Relaxed point defects in TaCuAg2S4 (P-42m)

Each is one defect in a periodic cell, named by the atoms that it adds and removes. Nearby atoms may have rearranged, and its site needn't be the most stable one. Unless it was free, the lattice is the bulk crystal's, which may come from another functional.

S in place of one Cu atom (Ag12Cu5S25Ta6, charge +1), loosely relaxed in r2SCAN:
48
Lattice="-6.0261 6.0261 5.5861 -6.0261 -6.0261 5.5861 12.0522 0 5.5861" pbc="T T T"
S -1.291 -1.335 1.318
S -0.934 0.867 3.364
S 1.409 -1.391 4.154
S 4.733 1.27 4.182
S -1.707 1.794 5.002
Ta 0.045 -0.037 5.436
Ag 0.165 -3.042 5.521
Ag 3.075 -0.174 5.545
Ag 9.072 -0.06 5.523
Ta 6.064 -0.036 5.566
Ag -3.122 -0.175 5.866
Ag 0.291 3.138 5.912
S -4.704 -4.725 6.898
S -7.353 -1.368 6.924
S -1.21 -1.385 6.887
S 1.397 1.178 6.924
S 4.791 -1.36 6.986
S -4.815 1.307 7.005
S 7.392 1.273 6.95
S -1.304 4.781 6.998
Cu 0.026 -0.047 8.288
Cu -6.088 -0.048 8.354
Cu 6.078 -0.013 8.353
S 4.739 -4.752 9.692
S 1.327 -1.357 9.703
S -4.735 -1.32 9.75
S -7.315 1.327 9.741
S -1.286 1.268 9.682
S 4.71 1.272 9.705
S 1.327 4.687 9.722
S 7.379 -1.295 9.77
Ag 0.025 -3.051 11.14
Ag 6.077 -3.045 11.096
Ag 3.01 -0.052 11.109
Ag -9.032 0.035 11.114
Ag -2.989 -0.013 11.123
Ta 0.017 -0.041 11.098
Ta 5.991 -0.022 11.135
Ag 0.018 2.97 11.118
Ag 6 2.999 11.101
Ta -6.012 0.027 11.151
S -1.294 -1.34 12.515
S 1.321 1.265 12.514
S -4.664 1.289 12.556
Cu 0.032 -0.052 13.909
Cu -5.983 0.014 13.953
S 1.329 -1.333 15.318
Ta 0.012 -0.017 16.712

S in place of one Ta atom (Ag12Cu6S25Ta5, charge +1, atomic moments summing to 1.6 μB), relaxed in r2SCAN:
48
Lattice="-6.0261 6.0261 5.5861 -6.0261 -6.0261 5.5861 12.0522 0 5.5861" pbc="T T T"
S -1.092 -1.094 1.309
Cu 0.159 0.212 2.683
S 1.274 -1.302 4.125
S -1.343 1.28 4.141
S 4.657 1.337 4.161
Ag -0.006 -3.037 5.514
Ag -3.019 -0.125 5.481
Ta -0.036 -0.024 5.548
Ta -6.016 -0.109 5.592
Ag 2.958 0.003 5.55
Ta 5.946 0.048 5.598
Ag -0.093 3 5.611
Ag -5.751 -3.151 5.747
Ag -5.886 2.811 5.71
Ag 8.853 0.069 5.82
S -1.323 -1.356 6.95
S -7.31 -1.447 6.973
S 4.643 -1.306 6.966
S -4.646 1.123 7.027
S 1.255 1.296 6.957
S -1.365 4.768 6.994
S 7.178 1.388 7.063
S -4.467 -4.505 7.283
Cu -0.047 -0.017 8.332
Cu -0.025 -5.989 8.38
Cu -6.039 -0.12 8.382
Cu 5.945 -0.03 8.393
S 7.284 -1.395 9.706
S 1.281 -1.317 9.718
S -7.34 1.245 9.722
S -1.336 1.319 9.712
S -4.727 -1.37 9.813
S 4.727 1.275 9.844
S 1.299 4.802 9.809
S 4.915 -4.794 9.985
S 5.32 5.305 10.466
Ag -0.084 -2.966 11.142
Ta 0.015 0.046 11.106
Ag -0.05 3.053 11.108
Ag 3.027 -0.111 11.162
Ta -6.037 -0.018 11.168
Ag -3.016 0.018 11.159
Ag -9.094 0.289 11.336
S 1.383 1.384 12.45
S -1.266 -1.21 12.584
S -4.736 1.313 12.554
Cu 0.134 0.134 13.816
S 1.255 -1.1 15.573

S in place of one Ta atom (Ag12Cu6S25Ta5, charge -1), loosely relaxed in r2SCAN:
48
Lattice="-6.0261 6.0261 5.5861 -6.0261 -6.0261 5.5861 12.0522 0 5.5861" pbc="T T T"
S -1.018 -1.063 1.309
Cu 0.256 0.254 2.558
Cu 6.002 0.002 2.797
S 1.297 -1.321 4.095
S -1.328 1.295 4.097
S 4.696 1.326 4.176
Ag -3.026 -0.073 5.432
Ag -0.012 -3.034 5.467
Ta -0.021 -0.017 5.478
Ag 2.979 -0.041 5.5
Ta -6.027 -0.15 5.611
Ta 5.983 0.044 5.608
Ag -0.131 3.001 5.601
Ag -5.907 2.829 5.753
Ag -5.692 -3.356 5.894
Ag 8.908 0.028 5.9
S -1.324 -1.337 6.888
S 1.274 1.284 6.913
S -7.354 -1.45 6.979
S 4.667 -1.315 6.961
S -4.676 1.105 7.043
S -1.387 4.742 7.012
S 7.205 1.377 7.084
S -4.234 -4.232 7.627
Cu -0.033 -0.041 8.283
Cu -6.131 -0.084 8.398
Cu 5.979 -0.064 8.413
S 1.288 -1.323 9.695
S -1.329 1.311 9.666
S 7.273 -1.446 9.75
S -4.788 -1.331 9.814
S -7.434 1.254 9.766
S 4.743 1.253 9.849
S 1.332 4.806 9.815
S 4.913 -4.765 9.946
S 5.319 5.288 10.389
Ag -0.055 -2.974 11.142
Ag -3.048 0.032 11.122
Ta 0.009 0.042 11.068
Ag -0.049 3.053 11.071
Ag 3.022 -0.12 11.174
Ta -6.109 -0.007 11.182
Ag -9.35 0.34 11.491
S 1.36 1.384 12.42
S -1.283 -1.209 12.53
S -4.768 1.319 12.553
Cu 0.101 0.144 13.791
S 1.293 -1.109 15.52

S in place of one Ta atom (Ag12Cu6S25Ta5, charge -3, atomic moments summing to 1.5 μB), loosely relaxed in r2SCAN:
48
Lattice="-6.0261 6.0261 5.5861 -6.0261 -6.0261 5.5861 12.0522 0 5.5861" pbc="T T T"
S -1.374 -1.614 1.816
Cu 0.065 -0.059 2.514
S 4.73 1.174 4.122
S 1.317 -1.382 4.16
S -1.304 1.238 4.169
Ag 0.038 -3.094 5.546
Ta 0.01 -0.066 5.536
Ag 3.006 -0.107 5.529
Ag -5.942 4.265 5.545
Ta 6.023 -0.09 5.585
Ta -6.007 -0.03 5.604
Ag -3.014 0.042 5.629
Ag -0.079 2.954 5.583
Ag -5.584 -3.217 5.936
Ag 9.037 -0.304 6.262
S -1.344 4.687 6.949
S -7.278 -1.369 7.001
S -1.289 -1.373 6.959
S 4.679 -1.37 6.986
S 1.322 1.243 6.951
S -4.756 1.329 6.971
S 7.254 1.273 7.002
S -4.412 -4.522 7.586
Cu 0.033 -0.075 8.344
Cu -6.027 0.018 8.384
Cu 5.949 -0.035 8.407
Cu 0.04 5.867 8.364
S 5.089 -3.9 9.479
S -4.744 -1.379 9.742
S 1.359 -1.381 9.717
S -1.287 1.215 9.732
S 7.361 -1.318 9.78
S -7.359 1.229 9.832
S 4.731 1.295 9.833
S 1.312 4.603 9.83
Ag -0.019 -3.113 11.022
Ag -3.008 -0.12 11.107
Ta 0.014 -0.112 11.142
Ta -6.025 -0.068 11.169
Ag 3.051 -0.092 11.186
Ag -0.011 2.91 11.197
Ag -9.894 0.199 11.251
S -1.323 -1.472 12.405
S 1.314 1.202 12.539
S -4.677 1.209 12.58
Cu 0.484 0.402 14.634
S 1.735 -1.373 15.02
S -1.864 0.332 15.173

S in place of one Ta atom (Ag12Cu6S25Ta5, charge -5), loosely relaxed in r2SCAN:
48
Lattice="-6.0261 6.0261 5.5861 -6.0261 -6.0261 5.5861 12.0522 0 5.5861" pbc="T T T"
S -1.352 -1.702 1.902
Cu 0.184 -0.102 2.219
S 1.289 -1.354 4.188
S 4.674 1.238 4.169
S -1.28 1.251 4.171
Ag 0.018 -3.085 5.533
Ta -0.02 -0.058 5.554
Ag 2.958 -0.09 5.58
Ta 5.963 -0.075 5.601
Ta -6.004 0.006 5.587
Ag -3.031 0.064 5.564
Ag -0.084 2.959 5.597
Ag -5.923 4.101 5.565
Ag -5.64 -3.986 5.698
Ag 9.936 -0.044 5.983
S -7.232 -1.389 6.931
S -1.365 4.696 6.939
S -1.344 -1.372 6.955
S 4.62 -1.372 7.002
S 1.269 1.249 7.01
S 7.249 1.185 6.982
S -4.743 1.336 6.983
S -4.281 -4.552 7.584
Cu -0.041 -0.093 8.361
Cu -6.014 -0.02 8.363
Cu 5.947 -0.028 8.405
Cu -0.033 5.91 8.378
S 5.213 -4.043 9.179
S 1.28 -1.393 9.731
S -4.716 -1.374 9.773
S 7.333 -1.284 9.787
S -7.337 1.207 9.806
S -1.336 1.226 9.758
S 4.733 1.325 9.816
S 1.251 4.655 9.828
S 3.302 -4.47 9.929
Ag 3.066 -0.099 11.138
Ag -0.016 -3.085 11.205
Ta -6.038 -0.066 11.166
Ag -2.997 -0.14 11.216
Ta 0.017 -0.071 11.166
Ag -0.012 2.936 11.201
Ag -9.719 -0.079 11.337
S 1.369 1.2 12.482
S -1.254 -1.337 12.595
S -4.721 1.222 12.584
Cu 0.465 0.181 14.703
S 1.758 -1.558 15.021

S in place of one Ta atom (Ag12Cu6S25Ta5, charge -2, atomic moments summing to 0.7 μB), loosely relaxed in r2SCAN:
48
Lattice="-6.0261 6.0261 5.5861 -6.0261 -6.0261 5.5861 12.0522 0 5.5861" pbc="T T T"
S -1.514 -1.485 2.075
Cu 0.064 0.08 2.53
S 1.323 -1.289 4.09
S -1.304 1.346 4.114
S 4.719 1.337 4.131
Ag -3.018 0.005 5.431
Ag 0.047 -3.011 5.459
Ta -0.004 0.006 5.466
Ag 3.003 -0.022 5.474
Ta -6.021 -0.072 5.581
Ta 6.011 0.058 5.577
Ag -0.076 3.017 5.576
Ag -5.757 -3.177 5.786
Ag 8.856 -0.513 6.273
Ag -6.611 2.784 6.322
S -1.314 -1.317 6.87
S 4.682 -1.274 6.949
S 1.304 1.3 6.907
S -7.33 -1.393 6.958
S -4.709 1.219 6.989
S 7.277 1.36 7.004
S -1.316 4.746 6.998
S -4.476 -4.48 7.4
Cu -0.019 -0.017 8.262
Cu -6.059 -0.059 8.369
Cu 5.997 0.021 8.375
S -1.321 1.326 9.639
S 7.296 -1.352 9.726
S 1.309 -1.304 9.665
S 4.934 -4.701 9.814
S -4.732 -1.334 9.769
S -7.343 1.27 9.764
S 4.744 1.334 9.833
S 1.368 4.802 9.815
S 5.562 5.448 10.393
Ta 0.023 0.052 11.044
Ag -0.012 -2.976 11.109
Ag 3.04 -0.062 11.133
Ag -3.014 0.024 11.087
Ag -0.037 3.071 11.057
Ta -6.039 -0.008 11.163
Ag -9.15 0.283 11.407
S 1.364 1.403 12.373
S -1.268 -1.225 12.483
S -4.701 1.32 12.539
Cu 0.101 0.132 13.752
Cu -5.994 0.014 13.956
S 1.447 -1.039 15.323

S in place of one Ta atom (Ag12Cu6S25Ta5, charge -4, atomic moments summing to 0.8 μB), loosely relaxed in r2SCAN:
48
Lattice="-6.0261 6.0261 5.5861 -6.0261 -6.0261 5.5861 12.0522 0 5.5861" pbc="T T T"
S -1.359 -1.744 2
Cu 0.134 -0.068 2.458
S -1.3 1.242 4.119
S 1.358 -1.358 4.184
S 4.686 1.242 4.152
Ag 0.013 -3.082 5.482
Ta -0.009 -0.056 5.51
Ag -3.041 0.002 5.494
Ta 5.996 -0.071 5.564
Ag 2.984 -0.049 5.6
Ag -0.133 2.966 5.563
Ag -5.703 -3.841 5.651
Ag -5.869 4.089 5.739
Ag 10.052 0.064 6.225
S -7.271 -1.413 6.942
S -1.337 -1.372 6.898
S 4.672 -1.409 6.932
S -4.748 1.287 6.927
S -1.403 4.712 6.931
S 7.265 1.194 6.986
S 1.244 1.265 6.973
S -4.383 -4.475 7.566
Cu -0.072 -0.081 8.328
Cu -6.03 -0.036 8.334
Cu 5.966 -0.094 8.365
Cu -0.04 5.918 8.355
S 5.168 -4.21 9.031
S -10.288 -1.579 9.576
S 1.247 -1.4 9.689
S -1.356 1.229 9.737
S -4.752 -1.38 9.757
S 7.32 -1.386 9.753
S -7.361 1.217 9.759
S 4.727 1.247 9.779
S 1.324 4.704 9.774
S 3.55 -4.216 10.305
Ag 3.046 -0.158 11.111
Ta -6.062 -0.058 11.144
Ta -0.007 -0.076 11.131
Ta 6.036 -0.069 11.143
Ag 0.055 2.939 11.081
Ag -0.036 -3.093 11.188
Ag -3.026 -0.14 11.183
Ag -9.715 0.005 11.404
S 1.373 1.214 12.427
S -1.283 -1.355 12.55
S -4.74 1.236 12.559
Cu 0.468 0.121 14.868

Ag in place of one S atom (Ag13Cu6S23Ta6, charge +1), loosely relaxed in r2SCAN:
48
Lattice="-6.0261 6.0261 5.5861 -6.0261 -6.0261 5.5861 12.0522 0 5.5861" pbc="T T T"
S -1.348 -1.325 1.357
Cu -0.214 -0.188 2.921
S 1.299 -1.291 4.198
S -1.316 1.307 4.216
S 4.704 1.341 4.159
Ag 0.006 -3.002 5.628
Ta -6.001 0.016 5.589
Ag -3.002 -0.03 5.636
Ta 0.012 0.019 5.641
Ta 6.01 0.024 5.578
Ag 9.006 0.03 5.568
Ag 3.011 0.05 5.597
Ag -6.006 3.005 5.568
Ag 0.036 3.026 5.599
S -7.29 -1.317 6.996
S -1.29 -1.301 7.044
S 4.705 -1.283 6.987
S -4.697 1.329 6.997
S 1.324 1.335 7.025
S 7.325 1.324 6.99
S -1.306 4.742 6.981
Ag -4.524 -4.546 7.336
Cu 0.002 -6.004 8.373
Cu -5.989 0.003 8.385
Cu 0.022 0.021 8.416
Cu 6.026 0.009 8.377
S 4.75 -4.706 9.794
S -4.672 -1.311 9.769
S 1.333 -1.292 9.793
S 7.357 -1.295 9.763
S -7.297 1.322 9.766
S -1.29 1.324 9.793
S 4.733 1.319 9.772
S 1.298 4.739 9.765
Ag 6.028 -2.988 11.123
Ag -8.989 -0.027 11.106
Ta 5.974 5.99 11.147
Ag -0.005 -2.992 11.177
Ta -5.986 0.012 11.174
Ag -2.982 0.002 11.195
Ta 0.029 0.023 11.194
Ag 3.042 0.005 11.186
Ag 0.005 3.037 11.189
S -1.277 -1.283 12.608
S -4.691 1.318 12.588
S 1.347 1.343 12.588
Cu 0.044 0.05 13.966
S 1.317 -1.261 15.389

Ag in place of one S atom (Ag13Cu6S23Ta6, charge -1), loosely relaxed in r2SCAN:
48
Lattice="-6.0261 6.0261 5.5861 -6.0261 -6.0261 5.5861 12.0522 0 5.5861" pbc="T T T"
Ta -0.017 0.014 0.14
S -1.439 -1.402 1.493
Cu -0.101 -0.079 2.858
S 4.67 1.31 4.147
S 1.282 -1.294 4.22
S -1.286 1.3 4.231
Ag -5.257 -3.247 5.138
Ag 0.056 -3.009 5.649
Ag 9.022 -0.13 5.591
Ag 2.985 0.019 5.602
Ta 5.996 0.006 5.554
Ag -2.981 0.049 5.651
Ta -0.021 -0.02 5.665
Ag -0.048 3.024 5.673
S -7.163 -1.414 6.897
S 7.32 1.325 6.922
S -1.403 4.823 6.885
S 4.704 -1.279 6.998
S -4.713 1.337 6.969
S -1.325 -1.333 7.079
S 1.293 1.304 7.064
Ag -4.494 -4.468 7.48
Cu -5.94 -0.069 8.326
Cu 5.988 0.111 8.342
Cu -0.064 6.003 8.337
Cu -0.005 -0.014 8.462
S 7.432 -1.13 9.645
S -7.163 1.369 9.66
S 1.247 4.693 9.744
S -4.685 -1.369 9.777
S 1.327 -1.308 9.836
S 4.666 1.312 9.792
S 4.691 -4.724 9.89
S -1.299 1.293 9.853
Ag -9.339 0.855 10.675
Ta -6.01 0.001 11.131
Ta 6.067 0.016 11.129
Ag -0.044 -3.012 11.16
Ag -2.997 -0.077 11.222
Ag 5.902 3.031 11.219
Ag 3.058 -0.066 11.289
Ta 0.018 -0.013 11.257
Ag 0.021 3.003 11.252
S -4.697 1.265 12.589
S -1.287 -1.327 12.656
S 1.325 1.281 12.667
Cu 0 -0.009 14.088
S 1.306 -1.304 15.517

Ag in place of one S atom (Ag13Cu6S23Ta6, charge -3), loosely relaxed in r2SCAN:
48
Lattice="-6.0261 6.0261 5.5861 -6.0261 -6.0261 5.5861 12.0522 0 5.5861" pbc="T T T"
S -1.377 -1.312 1.416
Cu -0.047 -0.028 2.835
S 4.682 1.275 4.088
S 1.249 -1.341 4.178
S -1.301 1.276 4.206
Ag 2.976 -0.014 5.499
Ag 9.058 -0.035 5.531
Ta -0.053 -0.072 5.637
Ta 6.01 0.003 5.554
Ag 0.035 2.986 5.59
Ta -5.917 -5.87 5.724
Ag 0.043 -3.054 5.655
Ag -5.761 -3.024 5.661
Ag -3.023 0.047 5.652
S -7.258 -1.286 6.936
S 7.335 1.303 6.941
S -1.346 4.741 6.899
S 4.682 -1.267 6.986
S 1.294 1.247 7.024
S -4.727 1.414 6.982
S -1.356 -1.364 7.084
Ag -4.392 -4.378 7.541
Cu -5.977 0.034 8.345
Cu -0.01 5.972 8.327
Cu -0.005 -0.047 8.437
Cu 6.007 0.067 8.357
S -4.65 -1.361 9.677
S 4.666 1.38 9.715
S 1.287 4.695 9.744
S 4.699 -4.707 9.774
S 1.347 -1.307 9.819
S 7.326 -1.218 9.757
S -7.277 1.295 9.768
S -1.278 1.302 9.805
Ag -0.034 -3.039 11.127
Ta -5.961 -0.052 11.124
Ag -2.97 -0.08 11.137
Ta 6.021 0.112 11.144
Ag 5.952 3.116 11.133
Ta 0.022 -0.01 11.224
Ag 3.035 0.068 11.225
Ag 0.033 3.018 11.239
Ag -9.069 0.28 11.268
S -1.299 -1.355 12.587
S -4.645 1.229 12.573
S 1.291 1.29 12.658
Cu -0.059 -0.04 14.036
S 1.319 -1.264 15.391

Ag in place of one Ta atom (Ag13Cu6S24Ta5, charge -4), loosely relaxed in r2SCAN:
48
Lattice="-6.0261 6.0261 5.5861 -6.0261 -6.0261 5.5861 12.0522 0 5.5861" pbc="T T T"
S -1.502 -1.501 1.694
Cu 0.025 0.012 2.629
S 1.317 -1.304 4.126
S -1.274 1.295 4.137
S 4.755 1.281 4.192
Ag 0.02 -3.02 5.501
Ta 0.021 -0.003 5.528
Ag -3.01 0.051 5.536
Ag -6.023 -3.213 5.583
Ag 3.035 -0.079 5.551
Ta -6.022 0.005 5.585
Ta 6.103 -0.011 5.586
Ag 9.274 0.005 5.595
Ag -0.079 3.001 5.595
Ag -6.02 3.257 5.581
S -7.316 -1.309 6.966
S -1.289 -1.304 6.956
S 4.765 -1.315 6.975
S -4.728 1.325 6.977
S 1.328 1.297 6.973
S 7.368 1.287 6.985
S -1.363 4.717 6.984
S -4.491 -4.498 7.267
Cu -6.038 0.018 8.373
Cu 0.001 0.004 8.377
Cu 6.043 0.019 8.384
Cu 0.002 5.957 8.377
S 4.5 -4.5 9.484
S -4.754 -1.317 9.779
S 1.294 -1.305 9.798
S 7.324 -1.307 9.79
S -7.365 1.286 9.772
S -1.323 1.296 9.783
S 4.731 1.324 9.783
S 1.364 4.715 9.77
Ag 6.02 -5.999 11.176
Ag -3.026 -0.08 11.209
Ag -9.285 0.001 11.157
Ta -6.092 -0.012 11.169
Ta -0.014 -0.005 11.225
Ag 3.014 0.047 11.22
Ag 0.089 2.998 11.163
Ag -0.016 -3.02 11.254
S -1.308 -1.303 12.632
S -4.747 1.282 12.566
S 1.279 1.29 12.621
Cu -0.014 0.009 14.137
S 1.513 -1.507 15.057

Ag in place of one Ta atom (Ag13Cu6S24Ta5, charge -3, atomic moments summing to 0.8 μB), loosely relaxed in r2SCAN:
48
Lattice="-6.0261 6.0261 5.5861 -6.0261 -6.0261 5.5861 12.0522 0 5.5861" pbc="T T T"
S -1.478 -1.448 1.668
Cu 0.019 0.036 2.688
S 1.313 -1.306 4.145
S -1.293 1.302 4.164
S 4.741 1.286 4.189
Ag 0.023 -3.021 5.527
Ta 0.013 -0.006 5.544
Ag -6.036 -6.003 5.602
Ag -6.026 -3.179 5.592
Ag 3.03 -0.071 5.559
Ta -6.023 -0.002 5.584
Ag -3.017 0.027 5.551
Ta 6.083 -0.007 5.587
Ag 9.194 0.002 5.615
Ag -0.054 3.002 5.601
Ag -6.035 3.209 5.598
S -7.318 -1.32 6.97
S -1.295 -1.311 6.964
S 4.756 -1.318 6.98
S -4.73 1.324 6.975
S 1.326 1.292 6.976
S 7.357 1.298 6.992
S -1.338 4.718 6.99
S -4.505 -4.575 7.202
Cu -6.036 0.013 8.371
Cu 0.002 -0.003 8.373
Cu 6.041 0.013 8.384
Cu 0.006 5.985 8.376
S 4.536 -4.575 9.537
S -4.746 -1.322 9.769
S 1.301 -1.311 9.782
S 7.321 -1.319 9.786
S -7.347 1.295 9.768
S -1.321 1.293 9.771
S 4.735 1.325 9.781
S 1.349 4.719 9.767
Ag 0.06 3.002 11.149
Ag -0.011 -3.022 11.222
Ag -3.023 -0.066 11.189
Ag -9.185 0.005 11.161
Ta -6.069 -0.01 11.167
Ta -0.007 -0.006 11.199
Ag 3.021 0.028 11.199
S -1.308 -1.307 12.6
S -4.73 1.287 12.564
S 1.293 1.298 12.582
Cu -0.016 0.018 14.073
S 1.462 -1.4 15.14

Cu in place of one S atom (Ag12Cu7S23Ta6, charge +1), relaxed in r2SCAN:
48
Lattice="-6.0261 6.0261 5.5861 -6.0261 -6.0261 5.5861 12.0522 0 5.5861" pbc="T T T"
S -1.349 -1.335 1.358
Cu -0.19 -0.165 2.901
S 1.313 -1.272 4.187
S -1.307 1.321 4.2
S 4.71 1.346 4.182
Ag -6.008 -3.011 5.571
Ag 0.009 -2.989 5.607
Ta -5.999 0.006 5.598
Ag -2.997 -0.021 5.622
Ta 0.019 0.034 5.628
Ta 6.014 0.023 5.59
Ag 9.006 0.028 5.57
Ag 3.016 0.054 5.614
Ag -5.996 2.996 5.576
Ag 0.016 3.042 5.613
S -7.287 -1.328 7.004
S -1.284 -1.29 7.024
S 4.71 -1.286 6.995
S -4.694 1.319 7.004
S 1.319 1.347 7.025
S 7.333 1.321 7.001
S -1.325 4.765 6.995
Cu -4.693 -4.693 7.158
Cu -0.002 -5.99 8.384
Cu -5.997 0.005 8.391
Cu 0.022 0.021 8.41
Cu 6.031 0.008 8.385
S 4.748 -4.709 9.791
S -4.687 -1.297 9.789
S 1.332 -1.294 9.788
S 7.355 -1.308 9.774
S -7.315 1.326 9.77
S -1.292 1.325 9.789
S 4.737 1.309 9.784
S 1.296 4.741 9.767
Ag 0.005 -2.991 11.187
Ag -9.021 0.014 11.152
Ta -6.002 0.028 11.185
Ag -2.99 0.018 11.204
Ta 0.026 0.022 11.188
Ag 3.042 -0.005 11.189
Ag 0.003 3.035 11.189
Ta 5.969 5.981 11.151
S -1.282 -1.281 12.603
S -4.704 1.336 12.593
S 1.347 1.338 12.585
Cu 0.045 0.043 13.962
S 1.323 -1.265 15.39

Cu in place of one S atom (Ag12Cu7S23Ta6, charge -1), loosely relaxed in r2SCAN:
48
Lattice="-6.0261 6.0261 5.5861 -6.0261 -6.0261 5.5861 12.0522 0 5.5861" pbc="T T T"
Ta -0.03 -0.005 0.141
S -1.444 -1.417 1.487
Cu -0.069 -0.043 2.84
S 1.289 -1.264 4.213
S -1.272 1.317 4.216
S 4.668 1.312 4.17
Ag -5.232 -3.245 5.192
Ta -5.98 0.002 5.549
Ag 0.047 -2.99 5.627
Ag 9.021 -0.139 5.583
Ag 2.987 0.025 5.636
Ta 5.998 0.003 5.562
Ag -2.977 0.061 5.624
Ta -0.017 0.002 5.658
Ag -0.068 3.043 5.686
S -7.155 -1.427 6.905
S 7.327 1.319 6.929
S -1.423 4.85 6.885
S 4.71 -1.286 7.006
S -4.708 1.327 6.97
S -1.323 -1.315 7.062
S 1.287 1.321 7.069
Cu -4.674 -4.644 7.262
Cu -5.942 -0.069 8.332
Cu 5.994 0.101 8.347
Cu -0.079 6.018 8.343
Cu -0.013 -0.003 8.46
S 7.434 -1.145 9.649
S -7.178 1.375 9.658
S 1.24 4.695 9.738
S -4.698 -1.347 9.803
S 1.317 -1.309 9.835
S 4.671 1.295 9.8
S 4.693 -4.723 9.891
S -1.306 1.296 9.859
Ag -9.32 0.842 10.747
Ta -6.027 0.023 11.137
Ag -0.042 -3.012 11.179
Ag -3.007 -0.055 11.248
Ag 0.025 3.002 11.248
Ag 5.913 3.019 11.217
Ag 3.061 -0.088 11.295
Ta 0.015 -0.013 11.259
S -4.721 1.288 12.593
S -1.29 -1.322 12.661
S 1.33 1.278 12.666
Cu 0.006 0 14.088
S 1.312 -1.306 15.512

Cu in place of one S atom (Ag12Cu7S23Ta6, charge -3), loosely relaxed in r2SCAN:
48
Lattice="-6.0261 6.0261 5.5861 -6.0261 -6.0261 5.5861 12.0522 0 5.5861" pbc="T T T"
S -1.387 -1.321 1.431
Cu -0.014 -0.018 2.828
S 4.693 1.264 4.112
S 1.262 -1.331 4.184
S -1.27 1.29 4.197
Ag 9.059 -0.056 5.536
Ag 2.988 -0.033 5.525
Ag -5.721 -3.015 5.648
Ta -0.039 -0.055 5.635
Ta 6.019 -0.01 5.564
Ag -3.009 0.082 5.648
Ag 0.01 3.004 5.614
Ta -5.943 -5.878 5.718
Ag 0.046 -3.049 5.653
S -7.244 -1.285 6.936
S 7.337 1.304 6.939
S -1.365 4.76 6.914
S 4.702 -1.281 7.001
S 1.307 1.262 7.023
S -4.728 1.424 6.981
S -1.343 -1.352 7.072
Cu -4.622 -4.533 7.306
Cu -5.985 0.052 8.347
Cu -0.003 5.96 8.34
Cu 0.009 -0.039 8.433
Cu 6.008 0.079 8.363
S -4.674 -1.344 9.689
S 4.66 1.375 9.723
S 4.67 -4.705 9.767
S 1.35 -1.309 9.82
S 7.34 -1.196 9.757
S -7.293 1.3 9.779
S -1.275 1.299 9.804
S 1.288 4.68 9.751
Ag -0.033 -3.04 11.133
Ag -2.978 -0.079 11.131
Ta -5.977 -0.039 11.137
Ta 6.026 0.116 11.149
Ag 5.937 3.119 11.131
Ta 0.02 -0.017 11.224
Ag 3.038 0.06 11.243
Ag 0.041 3.005 11.243
Ag -9.086 0.325 11.327
S -1.307 -1.355 12.582
S -4.65 1.231 12.582
S 1.286 1.279 12.661
Cu -0.078 -0.041 14.038
S 1.306 -1.265 15.39

Cu in place of one Ta atom (Ag12Cu7S24Ta5, charge -4), loosely relaxed in r2SCAN:
48
Lattice="-6.0261 6.0261 5.5861 -6.0261 -6.0261 5.5861 12.0522 0 5.5861" pbc="T T T"
Cu -0.023 0.018 0.022
S -1.451 -1.462 1.634
Cu 0.022 0.026 2.538
S 1.316 -1.293 4.114
S -1.272 1.286 4.123
S 4.777 1.297 4.208
Ag -0.004 -3.017 5.462
Ag 3.047 -0.082 5.543
Ta 0.025 0.002 5.523
Ag -3.014 0.059 5.524
Ag -6.025 -3.344 5.586
Ta -6.024 -0.015 5.584
Ta 6.117 -0.009 5.588
Ag 9.387 0.003 5.585
Ag -0.101 3 5.603
Ag -6.011 3.387 5.575
S -1.283 -1.291 6.943
S -7.321 -1.334 6.958
S 4.789 -1.315 6.975
S -4.745 1.324 6.968
S 1.33 1.297 6.959
S 7.413 1.275 6.983
S -1.377 4.727 6.984
S -4.527 -4.533 7.207
Cu -6.065 0.01 8.367
Cu 0.008 0.01 8.377
Cu 6.07 0.012 8.389
Cu 0.001 5.952 8.376
S 4.529 -4.527 9.545
S -4.774 -1.315 9.777
S 1.296 -1.292 9.812
S 7.325 -1.335 9.797
S -7.408 1.272 9.777
S -1.317 1.294 9.79
S 4.747 1.323 9.787
S 1.377 4.717 9.761
Ag -9.421 -0.007 11.149
Ag -3.03 -0.078 11.21
Ta -6.102 -0.009 11.164
Ta -0.015 -0.001 11.23
Ag 3.016 0.064 11.238
Ag 0.113 2.993 11.152
Ag 0.011 -3.013 11.295
S -4.765 1.294 12.549
S -1.303 -1.287 12.648
S 1.266 1.277 12.648
Cu -0.015 0.014 14.267
S 1.476 -1.482 15.092

Cu in place of one Ta atom (Ag12Cu7S24Ta5, charge -3, atomic moments summing to 0.8 μB), loosely relaxed in r2SCAN:
48
Lattice="-6.0261 6.0261 5.5861 -6.0261 -6.0261 5.5861 12.0522 0 5.5861" pbc="T T T"
S -1.403 -1.35 1.524
Cu 0.014 0.024 2.684
S 1.317 -1.304 4.133
S -1.286 1.303 4.152
S 4.737 1.288 4.187
Ag 0.039 -3.016 5.527
Ag -3.013 0.033 5.543
Ta 0.015 -0.006 5.536
Ag 3.031 -0.072 5.559
Ta -6.023 0 5.584
Ta 6.077 -0.007 5.588
Ag 9.123 0.001 5.613
Cu 12.033 0.015 5.601
Ag -0.047 2.999 5.595
Ag -6.036 3.181 5.597
S -7.318 -1.315 6.976
S -1.294 -1.31 6.956
S 4.752 -1.321 6.983
S -4.722 1.323 6.974
S 1.326 1.289 6.973
S 7.342 1.307 6.999
S -1.322 4.712 6.993
S -4.608 -4.685 7.052
Cu -6.026 0.014 8.371
Cu 0.002 -0.006 8.374
Cu 6.033 0.014 8.384
Cu 0.008 5.991 8.376
S 4.616 -4.674 9.684
S -4.739 -1.323 9.768
S 1.301 -1.31 9.79
S 7.322 -1.316 9.78
S -7.328 1.308 9.761
S -1.32 1.289 9.777
S 4.728 1.324 9.782
S 1.337 4.713 9.762
Ag 6.021 -3.161 11.176
Ag -0.022 -3.018 11.224
Ag -3.02 -0.07 11.193
Ag -9.105 0.004 11.156
Ta -6.059 -0.009 11.166
Ta -0.007 -0.006 11.21
Ag 3.018 0.033 11.206
Ag 0.059 3 11.154
S -1.307 -1.305 12.614
S -4.723 1.289 12.567
S 1.291 1.3 12.597
Cu -0.018 0.02 14.074
S 1.372 -1.299 15.287
